Relaxed crystal structures

CuCoCr2Te6 (P-62m), relaxed in r2SCAN+rVV10:
{"group": "P-62m", "cell": {"a": 6.828, "c": 12.614}, "sites": [["Cu", "1a", 0, 0, 0], ["Cu", "1b", 0, 0, 0.5], ["Co", "2e", 0, 0, 0.2293], ["Cr", "4h", "1/3", "2/3", 0.2467], ["Te", "6i", 0.3086, 0, 0.3516], ["Te", "6i", 0.6694, 0, 0.1314]]}

CuCoCr2Te6 (I41/amd), relaxed in r2SCAN+rVV10:
{"group": "I4_1/amd", "origin": 2, "cell": {"a": 7.669, "c": 33.045}, "sites": [["Cu", "8e", 0, 0.25, 0.2115], ["Co", "8c", 0, 0, 0], ["Cr", "16h", 0, 0.991, 0.3335], ["Te", "16h", 0, 0.9726, 0.2527], ["Te", "16h", 0, -0.0034, 0.0788], ["Te", "16h", 0, 0.0098, 0.4153]]}

CuCoCr2Te6 (Cm), relaxed in r2SCAN+rVV10:
{"group": "Cm", "cell": {"a": 6.831, "b": 11.528, "c": 6.276, "beta": 92.79}, "sites": [["Co", "2a", 0, 0, 0], ["Cr", "4b", 0.0021, 0.3352, -0.0105], ["Cu", "2a", 0.3447, 0, 0.6061], ["Te", "2a", 0.3272, 0, 0.2101], ["Te", "4b", 0.8474, 0.1615, 0.2238], ["Te", "2a", 0.6906, 0, 0.7528], ["Te", "4b", 0.1456, 0.1629, 0.7581]]}

CuCoCr2Te6 (P3m1), relaxed in r2SCAN+rVV10:
{"group": "P3m1", "cell": {"a": 7.715, "c": 18.92}, "sites": [["Co", "1b", "1/3", "2/3", 0], ["Co", "3d", 0.8334, 0.1666, -0.0037], ["Te", "1a", 0, 0, 0.0618], ["Te", "3d", 0.5034, 0.4966, 0.0661], ["Cr", "1c", "2/3", "1/3", 0.1573], ["Cu", "1a", 0, 0, 0.1951], ["Te", "1b", "1/3", "2/3", 0.2431], ["Te", "3d", 0.826, 0.174, 0.2438], ["Cr", "3d", 0.497, 0.503, 0.3271], ["Te", "1c", "2/3", "1/3", 0.4068], ["Te", "3d", 0.1751, 0.8249, 0.4128], ["Cu", "1a", 0, 0, 0.4609], ["Cr", "1b", "1/3", "2/3", 0.5022], ["Cu", "1c", "2/3", "1/3", 0.5396], ["Te", "1a", 0, 0, 0.5939], ["Te", "3d", 0.4927, 0.5073, 0.5908], ["Cr", "3d", 0.1674, 0.8326, 0.6745], ["Te", "1b", "1/3", "2/3", 0.7573], ["Te", "3d", 0.846, 0.154, 0.7593], ["Cu", "1c", "2/3", "1/3", 0.795], ["Te", "1c", "2/3", "1/3", 0.9304], ["Te", "3d", 0.1668, 0.8332, 0.9284]]}

CuCoCr2Te6 (P3m1), relaxed in r2SCAN+rVV10:
{"group": "P3m1", "cell": {"a": 7.729, "c": 37.941}, "sites": [["Co", "3d", 0.8329, 0.1671, 0.0017], ["Te", "1a", 0, 0, 0.0346], ["Te", "3d", 0.5064, 0.4936, 0.0367], ["Cr", "1c", "2/3", "1/3", 0.0794], ["Cu", "1a", 0, 0, 0.1008], ["Te", "1b", "1/3", "2/3", 0.1232], ["Te", "3d", 0.8251, 0.1749, 0.1233], ["Cr", "3d", 0.4973, 0.5027, 0.1651], ["Te", "1c", "2/3", "1/3", 0.2048], ["Te", "3d", 0.1749, 0.8251, 0.2076], ["Cu", "1a", 0, 0, 0.2316], ["Cr", "1b", "1/3", "2/3", 0.2519], ["Cu", "1c", "2/3", "1/3", 0.2713], ["Te", "1a", 0, 0, 0.298], ["Te", "3d", 0.4921, 0.5079, 0.2959], ["Cr", "3d", 0.1667, 0.8333, 0.3382], ["Te", "1b", "1/3", "2/3", 0.3785], ["Te", "3d", 0.8415, 0.1585, 0.3806], ["Cu", "1c", "2/3", "1/3", 0.4047], ["Cr", "1a", 0, 0, 0.4248], ["Cu", "1b", "1/3", "2/3", 0.4449], ["Te", "1c", "2/3", "1/3", 0.4711], ["Te", "3d", 0.1585, 0.8415, 0.4691], ["Cr", "3d", 0.8333, 0.1667, 0.5114], ["Te", "1a", 0, 0, 0.5515], ["Te", "3d", 0.508, 0.492, 0.5538], ["Cu", "1b", "1/3", "2/3", 0.5782], ["Cr", "1c", "2/3", "1/3", 0.5978], ["Cu", "1a", 0, 0, 0.6178], ["Te", "1b", "1/3", "2/3", 0.6447], ["Te", "3d", 0.8254, 0.1746, 0.642], ["Cr", "3d", 0.5026, 0.4974, 0.6843], ["Te", "1c", "2/3", "1/3", 0.7265], ["Te", "3d", 0.1782, 0.8218, 0.7267], ["Cu", "1a", 0, 0, 0.7478], ["Co", "1b", "1/3", "2/3", 0.7673], ["Te", "3d", 0.4812, 0.5188, 0.8088], ["Te", "1a", 0, 0, 0.8141], ["Co", "3d", 0.1675, 0.8325, 0.8464], ["Te", "1b", "1/3", "2/3", 0.8803], ["Te", "3d", 0.8474, 0.1526, 0.8832], ["Co", "1a", 0, 0, 0.923], ["Te", "3d", 0.1493, 0.8507, 0.9637], ["Te", "1c", "2/3", "1/3", 0.9678]]}

CuCoCr2Te6 (R3m), relaxed in r2SCAN+rVV10:
{"group": "R3m", "cell": {"a": 7.771, "c": 55.063}, "sites": [["Te", "3a", 0, 0, 0.0229], ["Te", "9b", 0.5094, 0.4906, 0.0252], ["Cr", "3a", 0, 0, 0.3827], ["Cu", "3a", 0, 0, 0.0682], ["Te", "3a", 0, 0, 0.7475], ["Te", "9b", 0.1771, 0.8229, 0.0812], ["Cr", "9b", 0.5016, 0.4984, 0.1099], ["Te", "3a", 0, 0, 0.4706], ["Te", "9b", 0.8249, 0.1751, 0.1388], ["Cu", "3a", 0, 0, 0.155], ["Cr", "3a", 0, 0, 0.8359], ["Cu", "3a", 0, 0, 0.5164], ["Te", "3a", 0, 0, 0.2008], ["Te", "9b", 0.5081, 0.4919, 0.1997], ["Cr", "9b", 0.8324, 0.1676, 0.2283], ["Te", "3a", 0, 0, 0.9245], ["Te", "9b", 0.1519, 0.8481, 0.2575], ["Cu", "3a", 0, 0, 0.6008], ["Co", "3a", 0, 0, 0.2897], ["Te", "3a", 0, 0, 0.6458], ["Te", "9b", 0.8301, 0.1699, 0.311], ["Co", "9b", 0.4994, 0.5006, 0.3343]]}

CuCoCr2Te6 (Pmm2), relaxed in r2SCAN+rVV10:
{"group": "Pmm2", "cell": {"a": 7.798, "b": 7.808, "c": 32.16}, "sites": [["Co", "2h", 0.5, 0.2499, 0], ["Te", "2e", 0.2845, 0, 0.0009], ["Te", "2f", 0.2852, 0.5, 1.0027], ["Co", "2e", 0.2517, 0, 0.0786], ["Te", "2g", 0, 0.2094, 0.0757], ["Te", "2h", 0.5, 0.2117, 0.0788], ["Co", "2g", 0, 0.251, 0.1531], ["Te", "2f", 0.2104, 0.5, 0.1513], ["Te", "2e", 0.2103, 0, 0.156], ["Co", "2f", 0.2514, 0.5, 0.2292], ["Te", "2h", 0.5, 0.2844, 0.2251], ["Te", "2g", 0, 0.2911, 0.2305], ["Cr", "2h", 0.5, 0.2412, 0.309], ["Te", "2e", 0.2527, 0, 0.3079], ["Te", "2f", 0.2683, 0.5, 0.3079], ["Cr", "2e", 0.2498, 0, 0.3932], ["Te", "2g", 0, 0.2393, 0.397], ["Te", "2h", 0.5, 0.2387, 0.3924], ["Cr", "2g", 0, 0.2498, 0.4816], ["Te", "2f", 0.2394, 0.5, 0.4847], ["Te", "2e", 0.2404, 0, 0.4782], ["Cr", "2f", 0.25, 0.5, 0.5691], ["Te", "2h", 0.5, 0.2595, 0.5719], ["Te", "2g", 0, 0.2595, 0.5661], ["Cr", "2h", 0.5, 0.25, 0.6564], ["Te", "2e", 0.2598, 0, 0.6594], ["Te", "2f", 0.2599, 0.5, 0.6535], ["Cr", "2e", 0.2502, 0, 0.7439], ["Te", "2g", 0, 0.2402, 0.7469], ["Te", "2h", 0.5, 0.2401, 0.7409], ["Cr", "2g", 0, 0.2496, 0.8313], ["Te", "2f", 0.2401, 0.5, 0.834], ["Te", "2e", 0.2402, 0, 0.8286], ["Cr", "2f", 0.2507, 0.5, 0.9183], ["Te", "2h", 0.5, 0.2626, 0.9208], ["Te", "2g", 0, 0.2623, 0.9162], ["Cu", "1b", 0, 0.5, 0.3511], ["Cu", "1d", 0.5, 0.5, 0.4384], ["Cu", "1c", 0.5, 0, 0.5251], ["Cu", "1a", 0, 0, 0.6127], ["Cu", "1b", 0, 0.5, 0.7003], ["Cu", "1d", 0.5, 0.5, 0.7874], ["Cu", "1c", 0.5, 0, 0.8754], ["Cu", "1a", 0, 0, 0.9614]]}

CuCoCr2Te6 (Imma), relaxed in r2SCAN+rVV10:
{"group": "Imma", "cell": {"a": 23.231, "b": 7.713, "c": 10.932}, "sites": [["Cu", "8i", 0.3347, 0.25, 0.1236], ["Co", "8i", 0.0816, 0.25, 0.7502], ["Cr", "8f", 0.1628, 0, 0], ["Cr", "4b", 0, 0, 0.5], ["Cr", "4d", 0.25, 0.25, 0.75], ["Te", "8i", 0.0816, 0.25, 0.9881], ["Te", "8i", 0.2444, 0.25, 0.9967], ["Te", "8i", 0.4204, 0.25, 0.9842], ["Te", "8h", 0, 0.9736, 0.252], ["Te", "16j", 0.3381, 0.9816, 0.2549]]}

CuCoCr2Te6 (R3m), relaxed in r2SCAN+rVV10:
{"group": "R3m", "cell": {"a": 7.755, "c": 110.847}, "sites": [["Te", "3a", 0, 0, 0.0119], ["Te", "9b", 0.498, 0.502, 0.0123], ["Cr", "3a", 0, 0, 0.6927], ["Cu", "3a", 0, 0, 0.0345], ["Te", "3a", 0, 0, 0.3747], ["Te", "9b", 0.8237, 0.1763, 0.0413], ["Cr", "9b", 0.4976, 0.5024, 0.0556], ["Te", "3a", 0, 0, 0.7358], ["Te", "9b", 0.175, 0.825, 0.07], ["Cu", "3a", 0, 0, 0.0782], ["Cr", "3a", 0, 0, 0.4186], ["Cu", "3a", 0, 0, 0.7586], ["Te", "3a", 0, 0, 0.1009], ["Te", "9b", 0.4921, 0.5079, 0.1002], ["Cr", "9b", 0.1666, 0.8334, 0.1146], ["Te", "3a", 0, 0, 0.4617], ["Te", "9b", 0.8416, 0.1584, 0.1291], ["Cu", "3a", 0, 0, 0.8039], ["Cr", "3a", 0, 0, 0.1442], ["Cu", "3a", 0, 0, 0.4844], ["Te", "3a", 0, 0, 0.8266], ["Te", "9b", 0.1584, 0.8416, 0.1593], ["Cr", "9b", 0.8332, 0.1668, 0.1737], ["Te", "3a", 0, 0, 0.1874], ["Te", "9b", 0.5083, 0.4917, 0.1881], ["Cu", "3a", 0, 0, 0.5296], ["Cr", "3a", 0, 0, 0.8699], ["Cu", "3a", 0, 0, 0.2101], ["Te", "3a", 0, 0, 0.5523], ["Te", "9b", 0.8257, 0.1743, 0.2184], ["Cr", "9b", 0.501, 0.499, 0.2326], ["Te", "3a", 0, 0, 0.9134], ["Te", "9b", 0.1795, 0.8205, 0.247], ["Cu", "3a", 0, 0, 0.2521], ["Te", "3a", 0, 0, 0.2751], ["Te", "9b", 0.4983, 0.5017, 0.2746], ["Co", "3a", 0, 0, 0.6195], ["Co", "9b", 0.8333, 0.1667, 0.2858], ["Te", "3a", 0, 0, 0.9636], ["Te", "9b", 0.1667, 0.8333, 0.2973], ["Te", "3a", 0, 0, 0.3226], ["Te", "9b", 0.4999, 0.5001, 0.3228], ["Co", "3a", 0, 0, 0.6677], ["Co", "9b", 0.8319, 0.1681, 0.3344]]}

CuCoCr2Te6 (P-4m2), relaxed in r2SCAN+rVV10:
{"group": "P-4m2", "cell": {"a": 7.779, "c": 32.317}, "sites": [["Co", "4k", 0.2494, 0.5, 0.9617], ["Te", "4j", 0.2844, 0, 0.0393], ["Te", "4k", 0.2875, 0.5, 0.0394], ["Co", "4j", 0.249, 0, 0.1169], ["Te", "4j", 0.2175, 0, 0.8864], ["Te", "4k", 0.2127, 0.5, 0.8836], ["Cr", "4j", 0.2587, 0, 0.8031], ["Te", "4k", 0.2484, 0.5, 0.1962], ["Te", "4j", 0.2333, 0, 0.195], ["Cr", "4k", 0.2501, 0.5, 0.281], ["Te", "4k", 0.2598, 0.5, 0.715], ["Te", "4j", 0.2605, 0, 0.7201], ["Cr", "4k", 0.2503, 0.5, 0.6308], ["Te", "4j", 0.2599, 0, 0.3725], ["Te", "4k", 0.259, 0.5, 0.3655], ["Cr", "4j", 0.2501, 0, 0.4565], ["Te", "4j", 0.2411, 0, 0.5406], ["Te", "4k", 0.2412, 0.5, 0.5468], ["Cu", "1a", 0, 0, 0], ["Cu", "2g", 0, 0.5, 0.7613], ["Cu", "2e", 0, 0, 0.3261], ["Cu", "2g", 0, 0.5, 0.4125], ["Cu", "1c", 0.5, 0.5, 0.5]]}

CuCoCr2Te6 (P3m1), relaxed in r2SCAN:
{"group": "P3m1", "cell": {"a": 7.784, "c": 19.034}, "sites": [["Co", "1a", 0, 0, 0.843], ["Co", "3d", 0.8338, 0.1662, 0.0034], ["Te", "1a", 0, 0, 0.0694], ["Te", "3d", 0.5072, 0.4928, 0.0736], ["Cr", "1c", "2/3", "1/3", 0.1596], ["Cu", "1a", 0, 0, 0.2029], ["Te", "1b", "1/3", "2/3", 0.2491], ["Te", "3d", 0.8248, 0.1752, 0.2475], ["Cr", "3d", 0.4976, 0.5024, 0.3315], ["Te", "1c", "2/3", "1/3", 0.4104], ["Te", "3d", 0.175, 0.825, 0.4162], ["Cu", "1a", 0, 0, 0.4645], ["Cr", "1b", "1/3", "2/3", 0.5046], ["Cu", "1c", "2/3", "1/3", 0.5438], ["Te", "1a", 0, 0, 0.5981], ["Te", "3d", 0.4921, 0.5079, 0.5926], ["Cr", "3d", 0.169, 0.831, 0.6769], ["Te", "1b", "1/3", "2/3", 0.7597], ["Te", "3d", 0.8449, 0.1551, 0.7621], ["Cu", "1c", "2/3", "1/3", 0.805], ["Te", "1c", "2/3", "1/3", 0.9389], ["Te", "3d", 0.1457, 0.8543, 0.9265]]}

CuCoCr2Te6 (P-4m2), relaxed in r2SCAN+rVV10:
{"group": "P-4m2", "cell": {"a": 7.78, "c": 32.357}, "sites": [["Cu", "2e", 0, 0, 0.1541], ["Cu", "2f", 0.5, 0.5, 0.3272], ["Cu", "2g", 0, 0.5, 0.2401], ["Cu", "2g", 0, 0.5, 0.5861], ["Co", "4j", 0.2512, 0, 0.9627], ["Co", "4k", 0.2495, 0.5, 0.1158], ["Cr", "4j", 0.2491, 0, 0.2839], ["Cr", "4j", 0.2512, 0, 0.6283], ["Cr", "4k", 0.2426, 0.5, 0.4567], ["Cr", "4k", 0.2508, 0.5, 0.8029], ["Te", "4j", 0.2116, 0, 0.0395], ["Te", "4j", 0.2402, 0, 0.3677], ["Te", "4j", 0.2411, 0, 0.713], ["Te", "4j", 0.2515, 0, 0.5444], ["Te", "4j", 0.2613, 0, 0.1995], ["Te", "4j", 0.2835, 0, 0.8855], ["Te", "4k", 0.2129, 0.5, 0.0374], ["Te", "4k", 0.2404, 0.5, 0.3734], ["Te", "4k", 0.2402, 0.5, 0.7192], ["Te", "4k", 0.2616, 0.5, 0.5405], ["Te", "4k", 0.2617, 0.5, 0.1945], ["Te", "4k", 0.2841, 0.5, 0.8868]]}
